Relaxed point defects in CuInTe2 (I-42d)

Each is one defect in a periodic cell, named by the atoms that it adds and removes. Nearby atoms may have rearranged, and its site needn't be the most stable one. Unless it was free, the lattice is the bulk crystal's, which may come from another functional.

One interstitial H atom (Cu12HIn12Te24, charge +1), loosely relaxed in r2SCAN+rVV10:
49
Lattice="3.0983 -9.2949 -6.2087 3.0983 9.2949 -6.2087 9.2949 -3.0983 6.2087" pbc="T T T"
Cu 6.216 -3.12 -9.323
In 9.334 -0.084 -9.283
Cu 6.214 3.096 -9.293
Te 4.654 -4.444 -7.768
Te 4.666 1.754 -7.759
Te 7.734 -1.786 -7.749
Cu 3.12 -9.263 -6.157
In 6.246 -6.185 -6.239
Cu 3.123 -3.085 -6.222
Cu 9.299 -3.102 -6.206
In 6.208 0.001 -6.198
Cu 3.122 3.079 -6.201
In 6.217 6.179 -6.194
In 12.348 0.07 -6.142
Te 7.964 -4.642 -4.653
Te 4.442 -1.552 -4.661
Te 10.634 -1.567 -4.659
Te 7.982 1.541 -4.661
Te 4.452 4.632 -4.661
Te 4.514 -7.73 -4.605
Te 14.171 -4.638 -4.65
Cu 9.272 6.048 -3.194
Cu 9.319 -6.188 -3.127
In 6.199 -3.094 -3.11
In 12.4 -3.087 -3.091
Cu 3.117 -0.015 -3.089
Cu 9.312 -0.008 -3.11
In 6.215 3.085 -3.121
In 12.422 3.067 -3.09
Te 10.778 -10.998 -1.648
Te 7.756 -7.532 -1.596
Te 4.661 -4.854 -1.553
Te 10.861 -4.87 -1.568
Te 7.769 -1.35 -1.57
Te 4.673 1.324 -1.559
Te 10.868 1.306 -1.553
Te 1.57 -1.349 -1.546
Te 7.747 4.85 -1.547
H 12.325 -10.941 -0.571
Cu 6.2 -6.227 -0.036
In 9.32 -3.099 -0.024
Cu 6.237 -0.008 -0.024
In 9.341 3.105 -0.041
Te 11.108 -7.748 1.546
Te 7.587 -4.712 1.504
Te 4.927 -1.563 1.548
Te 11.085 -1.577 1.549
Te 7.543 1.581 1.5
In 9.35 0.071 2.99

One interstitial H atom (Cu12HIn12Te24, charge -1), loosely relaxed in r2SCAN+rVV10:
49
Lattice="3.0983 -9.2949 -6.2087 3.0983 9.2949 -6.2087 9.2949 -3.0983 6.2087" pbc="T T T"
Cu 6.244 -3.013 -9.305
Te 4.706 1.731 -7.767
Te 4.716 -4.344 -7.698
Te 7.84 -1.773 -7.735
Cu 9.41 -3.179 -6.25
In 6.212 -6.174 -6.199
Cu 3.093 -3.08 -6.18
In 6.236 -0.033 -6.213
Cu 3.133 3.044 -6.234
Cu 9.254 3.097 -6.172
In 6.142 6.168 -6.171
Te 4.46 -7.736 -4.665
Te 7.954 -4.6 -4.651
Te 10.663 -1.551 -4.706
Te 14.21 -4.537 -4.646
Te 4.431 -1.529 -4.647
Te 7.906 1.566 -4.628
Te 4.404 4.615 -4.624
Cu 9.281 -0.026 -3.166
In 6.222 -9.275 -3.099
Cu 3.118 -6.187 -3.116
Cu 9.217 -6.165 -3.064
In 6.169 -3.091 -3.101
In 12.393 -3.077 -3.108
Cu 3.054 -0.023 -3.102
In 12.376 3.095 -3.108
In 6.235 3.179 -3.014
Cu 9.331 6.201 -3.014
Te 10.983 -10.9 -1.713
Te 10.848 -4.869 -1.57
Te 7.737 -1.336 -1.568
Te 10.886 1.251 -1.631
Te 4.594 1.354 -1.595
Te 7.726 -7.527 -1.495
Te 4.628 -4.848 -1.535
Te 1.528 -1.348 -1.532
Te 7.944 4.719 -1.427
Cu 12.368 -12.287 -0.068
In 9.368 -9.334 -0.068
Cu 6.067 -0.077 -0.058
In 9.269 -3.129 -0.022
In 9.51 2.773 0.321
Te 11.063 -1.62 1.494
Te 7.259 1.53 1.524
Te 11.048 -7.743 1.552
Te 7.514 -4.649 1.561
Te 4.831 -1.615 1.583
H 10.382 1.555 1.553
In 9.486 0.337 2.795
